Relaxed structures: amorphous Fe46Co34Zr20

A learned potential made each cell by melting and quenching, and DFT then relaxed it at 0 K.

A cell of the glass, with its volume free (34 Co, 46 Fe and 20 Zr atoms), relaxed in r2SCAN:
100
Lattice="11.0959 0 0 0 11.0959 0 0 0 11.0959" pbc="T T T"
Co 3.128 3.283 0.212
Fe 1.519 10.78 0.186
Fe 2.185 8.345 0.305
Fe 2.85 5.601 0.433
Co 5.177 5.08 1.121
Co 4.159 7.486 1.193
Zr 8.407 1.807 1.339
Co 6.135 0.123 1.35
Zr 5.336 2.424 1.408
Co 11.081 1.794 1.557
Zr 7.018 7.227 1.582
Fe 7.494 4.457 1.738
Zr 0.585 6.427 1.701
Fe 10.151 10.725 1.703
Co 9.994 4.065 1.861
Fe 1.332 3.778 2.014
Co 9.569 8.272 2.104
Fe 2.585 1.776 2.18
Zr 3.299 10.254 2.231
Fe 0.814 9.107 2.252
Co 3.624 3.98 2.681
Fe 9.216 6.06 2.918
Zr 7.764 10.068 2.946
Fe 2.695 7.755 3.086
Co 5.258 8.542 3.081
Fe 0.889 0.325 3.212
Fe 4.53 6.167 3.245
Fe 5.26 0.008 3.527
Co 5.94 4.273 3.585
Co 6.963 1.706 3.667
Co 2.16 5.443 3.678
Fe 9.304 0.829 3.806
Fe 10.83 2.554 3.76
Co 4.519 2.204 4.09
Fe 11.064 4.902 4.108
Fe 6.969 6.442 4.094
Fe 0.166 7.357 4.121
Fe 10.38 9.763 4.073
Co 1.87 2.892 4.444
Zr 8.484 3.898 4.393
Fe 8.89 7.959 4.42
Fe 2.957 0.662 4.722
Fe 1.695 9.526 4.676
Co 6.51 8.823 4.921
Fe 4.009 9.364 5.016
Fe 2.318 6.981 5.426
Zr 3.884 4.35 5.49
Fe 4.976 7.15 5.547
Fe 6.218 2.866 5.733
Fe 8.426 1.61 5.878
Zr 6.002 0.128 5.977
Zr 0.162 0.606 5.978
Fe 8.749 10.279 5.988
Fe 6.58 5.256 6.131
Co 10.481 3.138 6.214
Fe 1.2 4.67 6.202
Co 10.083 5.869 6.179
Zr 11.022 8.531 6.498
Co 1.958 2.239 6.738
Zr 7.915 7.72 6.78
Fe 2.986 10.797 6.965
Co 4.207 1.983 7.081
Co 8.136 3.72 7.135
Co 2.642 8.485 7.143
Fe 3.774 6.127 7.441
Co 1.28 6.482 7.676
Co 5.296 3.975 7.758
Zr 5.083 8.717 7.803
Co 6.547 1.902 7.968
Fe 6.04 6.162 8.274
Fe 10.533 4.592 8.417
Co 8.351 5.624 8.354
Co 9.601 9.748 8.446
Zr 9.053 1.376 8.456
Co 0.347 2.421 8.524
Fe 7.255 10.391 8.469
Fe 4.878 0.24 8.633
Fe 10.164 7.132 8.602
Zr 2.362 4.203 8.756
Fe 0.62 11.031 8.791
Fe 2.644 1.293 8.937
Fe 1.136 8.629 8.97
Co 3.005 9.929 9.282
Fe 3.235 7.234 9.481
Fe 4.669 2.531 9.585
Zr 7.721 7.967 9.72
Co 4.564 4.863 9.908
Zr 7.064 3.903 9.969
Co 0.903 6.426 10.067
Fe 6.566 1.039 10.262
Fe 5.415 6.887 10.447
Co 9.795 3.032 10.518
Co 10.22 0.562 10.592
Fe 1.251 1.985 10.763
Zr 5.178 9.549 10.828
Co 0.657 4.256 10.864
Zr 9.399 5.686 10.949
Zr 10.52 8.821 10.877
Fe 8.167 10.425 10.904
Co 3.721 0.786 11.049

A cell of the glass, with its volume free (34 Co, 46 Fe and 20 Zr atoms), relaxed in r2SCAN:
100
Lattice="11.0944 0 0 0 11.0944 0 0 0 11.0944" pbc="T T T"
Fe 2.959 8.978 0.225
Fe 8.343 1.122 0.318
Co 7.511 9.994 0.278
Fe 2.677 3.45 0.387
Co 6.916 2.97 0.529
Zr 5.125 5.166 0.615
Fe 0.085 8.579 0.769
Fe 1.328 10.689 0.82
Co 0.401 3.406 0.881
Fe 7.885 5.074 1.111
Zr 2.048 6.083 1.157
Fe 10.646 1.273 1.292
Fe 4.744 2.296 1.349
Co 4.597 7.756 1.616
Fe 9.375 10.31 1.662
Co 10.156 4.946 1.934
Zr 8.69 7.662 1.851
Zr 4.187 10.677 1.957
Fe 8.93 2.971 2.142
Fe 6.496 9.163 2.1
Fe 2.201 1.866 2.314
Zr 6.97 0.93 2.646
Fe 3.717 4.002 2.727
Fe 6.42 6.461 2.655
Fe 6.342 3.712 2.825
Co 1.373 4.323 2.792
Fe 11.049 6.849 2.868
Co 0.714 0.022 3.045
Zr 2.043 8.65 2.966
Co 11.077 2.564 3.256
Fe 4.132 6.257 3.387
Co 9.481 0.693 3.458
Fe 8.289 5.236 3.504
Fe 10.362 9.232 3.499
Fe 4.425 1.839 3.807
Co 7.887 9.767 3.897
Co 1.965 6.15 4.079
Zr 5.304 8.446 4.325
Fe 8.358 2.938 4.432
Co 3.4 10.356 4.606
Co 2.061 1.07 4.697
Zr 10.581 4.783 4.751
Co 5.692 11.034 4.844
Co 0.175 7.695 5.036
Zr 8.503 7.509 5.072
Co 6.176 2.432 5.214
Zr 2.414 3.556 5.154
Co 0.916 10.028 5.221
Fe 7.992 0.659 5.324
Zr 6.168 5.179 5.275
Fe 2.684 8.183 5.535
Zr 10.779 1.521 5.723
Co 9.7 10.023 5.677
Fe 3.761 5.963 5.993
Fe 3.918 1.103 6.17
Co 8.586 4.989 6.216
Fe 1.379 6.116 6.342
Fe 7.175 9.582 6.49
Co 5.495 7.463 6.703
Fe 8.603 2.694 6.831
Fe 4.57 3.469 6.83
Fe 4.732 9.737 6.778
Fe 2.37 10.387 7.003
Fe 10.172 6.576 7.12
Co 0.554 8.567 7.137
Co 0.246 4.02 7.192
Zr 6.226 1.051 7.459
Fe 8.852 0.356 7.603
Fe 6.809 3.942 7.717
Co 2.704 4.618 7.734
Co 0.126 10.87 7.722
Fe 9.222 9.036 7.75
Zr 2.115 1.896 7.976
Zr 2.982 7.741 8.144
Zr 7.692 6.829 8.235
Fe 5.083 5.622 8.415
Co 9.351 4.389 8.493
Fe 10.363 2.174 8.551
Fe 0.771 5.989 8.64
Co 5.56 8.345 8.781
Fe 7.181 10.031 9.028
Fe 7.854 2.149 9.29
Fe 10.902 8.261 9.256
Zr 4.037 10.715 9.254
Co 1.556 10.058 9.504
Zr 4.814 2.968 9.585
Fe 0.869 3.837 9.626
Fe 7.364 4.635 9.917
Fe 2.932 5.297 9.875
Zr 9.988 10.774 10.05
Co 1.613 7.431 10.3
Co 8.849 8.45 10.322
Fe 0.938 1.537 10.374
Co 4.22 7.203 10.373
Zr 10.041 5.939 10.586
Fe 6.004 0.713 10.839
Co 9.507 3.129 10.763
Co 6.854 7.175 10.949
Co 5.379 9.252 10.938
Co 3.104 1.16 11.066

A cell of the glass, with its volume free (34 Co, 46 Fe and 20 Zr atoms), relaxed in r2SCAN:
100
Lattice="11.0839 0 0 0 11.0839 0 0 0 11.0839" pbc="T T T"
Fe 1.543 4.748 0.029
Fe 0.277 9.799 0.127
Zr 5.722 3.79 0.401
Co 4.508 8.043 0.369
Co 1.927 0.479 0.623
Zr 0.99 7.24 0.627
Fe 3.687 5.786 0.777
Zr 8.678 10.183 0.836
Fe 7.291 1.616 0.954
Fe 3.087 3.194 1.156
Fe 6.199 6.316 1.339
Co 0.742 2.671 1.504
Co 4.71 1.438 1.581
Co 9.483 2.239 1.588
Fe 8.124 4.33 1.625
Zr 8.91 7.027 1.859
Co 6.552 8.717 1.942
Co 11.023 0.277 2.109
Co 10.554 4.865 2.129
Zr 4.059 9.963 2.118
Fe 1.53 9.507 2.181
Co 2.087 4.965 2.479
Fe 2.958 7.471 2.459
Co 6.457 11.066 2.545
Fe 10.361 9.239 2.824
Co 4.574 5.015 2.873
Fe 8.557 0.798 3.23
Zr 2.373 1.341 3.153
Fe 5.152 7.271 3.307
Zr 6.166 2.598 3.476
Co 6.935 5.216 3.544
Co 8.906 3.247 3.605
Co 8.167 9.515 3.575
Co 0.66 3.625 3.677
Zr 0.568 6.876 3.68
Fe 10.787 1.523 4.078
Co 7.502 7.38 4.109
Fe 5.9 9.362 4.229
Co 4.579 0.463 4.316
Fe 3.334 3.634 4.298
Fe 9.322 5.441 4.282
Fe 3.526 9.051 4.592
Zr 1.02 10.015 4.776
Zr 3.171 6.332 5.071
Fe 9.702 7.911 5.088
Fe 9.584 10.66 5.076
Fe 6.951 0.255 5.155
Co 5.359 4.764 5.372
Fe 1.244 4.829 5.534
Fe 8.648 1.862 5.577
Co 10.371 3.508 5.585
Co 7.542 3.9 5.576
Fe 1.76 2.363 5.684
Zr 5.622 7.314 6.114
Fe 2.953 0.261 6.177
Fe 8.094 6.128 6.341
Zr 5.116 2.03 6.41
Fe 0.728 7.597 6.38
Fe 5.018 10.099 6.388
Zr 7.757 9.09 6.476
Fe 10.943 1.204 6.557
Fe 10.435 5.751 6.705
Co 3.39 4.115 6.766
Co 10.781 9.701 7.012
Fe 8.905 0.165 7.464
Co 9.083 3.684 7.479
Zr 2.848 8.769 7.452
Co 1.96 6.04 7.612
Co 7.486 2.04 7.686
Fe 4.326 6.211 7.898
Fe 9.702 7.818 7.904
Fe 3 2.036 7.95
Zr 0.732 3.642 8.02
Co 6.472 10.998 8.005
Zr 6.475 4.515 8.121
Fe 4.129 11.026 8.51
Fe 7.202 7.109 8.563
Fe 5.294 8.661 8.739
Zr 1.256 0.204 8.821
Co 9.915 1.919 8.809
Fe 9.071 5.571 8.769
Co 0.732 8.525 9.13
Fe 0.329 6.23 9.235
Fe 7.808 9.406 9.237
Fe 5.757 1.931 9.33
Zr 3.511 4.176 9.441
Co 9.968 10.19 9.356
Fe 2.952 7.049 9.707
Fe 8.059 0.748 9.791
Co 5.348 6.276 10.044
Co 7.914 3.069 10.071
Co 1.415 2.479 10.257
Fe 9.434 7.599 10.269
Fe 3.619 1.381 10.429
Fe 2.885 9.552 10.407
Co 7.67 5.634 10.649
Zr 10.155 4.163 10.783
Zr 5.748 10.568 10.769
Fe 10.539 1.107 10.876
Co 7.004 7.981 10.864

A cell of the glass, with its volume free (34 Co, 46 Fe and 20 Zr atoms), relaxed in r2SCAN:
100
Lattice="11.0933 0 0 0 11.0933 0 0 0 11.0933" pbc="T T T"
Co 3.756 6.467 0.306
Fe 8.298 9.783 0.265
Co 10.632 10.409 0.29
Fe 1.028 3.538 0.545
Co 8.378 5.833 0.503
Fe 2.967 1.744 0.909
Co 2.067 10.549 0.949
Co 3.64 4.051 0.967
Co 10.914 5.781 1.075
Zr 1.702 7.961 1.121
Co 9.868 7.985 1.233
Fe 4.414 10.911 1.25
Fe 9.53 3.663 1.332
Zr 6.275 4.614 1.25
Zr 8.035 1.445 1.5
Co 4.511 8.612 1.748
Zr 7.197 7.759 1.926
Zr 0.16 1.378 1.975
Fe 2.067 5.415 2.038
Fe 6.554 10.368 2.055
Fe 5.061 2.089 2.478
Fe 4.346 6.328 2.562
Co 9.028 10.262 2.551
Fe 2.34 3.031 2.799
Co 0.155 4.083 2.942
Co 2.586 0.622 2.975
Co 0.329 6.826 3.121
Zr 8.914 5.462 3.192
Co 3.016 9.42 3.3
Co 4.318 4.152 3.532
Zr 0.398 9.837 3.462
Co 9.34 2.562 3.581
Co 7.037 3.311 3.55
Fe 9.462 8.136 3.658
Fe 6.315 5.559 3.849
Co 7.327 0.963 3.906
Fe 2.485 7.28 3.974
Fe 5.324 8.14 3.982
Zr 4.953 10.87 4.221
Fe 7.504 9.638 4.268
Fe 1.849 4.865 4.443
Fe 9.529 0.421 4.724
Fe 0.807 1.868 4.669
Co 3.213 2.051 4.722
Fe 7.563 7.33 5.044
Co 10.33 3.9 5.088
Fe 2.411 10.877 5.266
Zr 5.583 2.644 5.542
Co 1.256 8.66 5.549
Zr 4.544 6.101 5.631
Zr 10.713 6.46 5.617
Co 8.424 2.321 5.879
Fe 3.626 8.74 5.907
Fe 7.089 0.241 6.123
Co 3.339 3.883 6.096
Co 6.069 9.152 6.128
Zr 7.741 4.799 6.238
Zr 9.313 9.147 6.349
Co 0.3 10.851 6.307
Co 2.109 6.381 6.409
Fe 1.015 4.057 6.561
Co 10.637 2.069 6.686
Fe 4.636 0.147 6.953
Zr 2.185 1.669 7.32
Co 9.041 0.408 7.417
Co 9.931 4.466 7.398
Fe 2.279 9.986 7.646
Fe 5.401 4.667 7.708
Zr 6.573 7.179 7.846
Co 0.531 8.335 7.798
Fe 9.35 6.841 8.039
Fe 4.618 9.147 8.136
Co 4.323 2.665 8.197
Fe 2.725 4.573 8.204
Fe 0.634 5.952 8.225
Zr 6.669 2.121 8.385
Fe 9.261 2.567 8.541
Zr 7.077 10.06 8.609
Fe 11.012 0.355 8.665
Zr 3.045 7.225 8.843
Fe 0.625 3.142 8.912
Fe 9.805 9.321 9.292
Fe 7.217 4.987 9.358
Zr 3.996 0.308 9.671
Fe 8.729 0.568 9.872
Fe 4.576 4.764 9.906
Fe 1.372 9.623 9.893
Co 2.84 2.982 9.967
Zr 9.986 4.833 9.978
Fe 11.08 7.373 10.14
Fe 8.213 7.585 10.136
Fe 1.358 1.102 10.354
Co 1.794 5.385 10.433
Fe 5.835 6.903 10.518
Fe 7.87 3.039 10.607
Co 3.654 8.928 10.61
Fe 10.298 2.058 10.697
Fe 5.927 9.253 10.842
Co 6.471 0.474 10.883
Fe 5.252 2.458 10.934
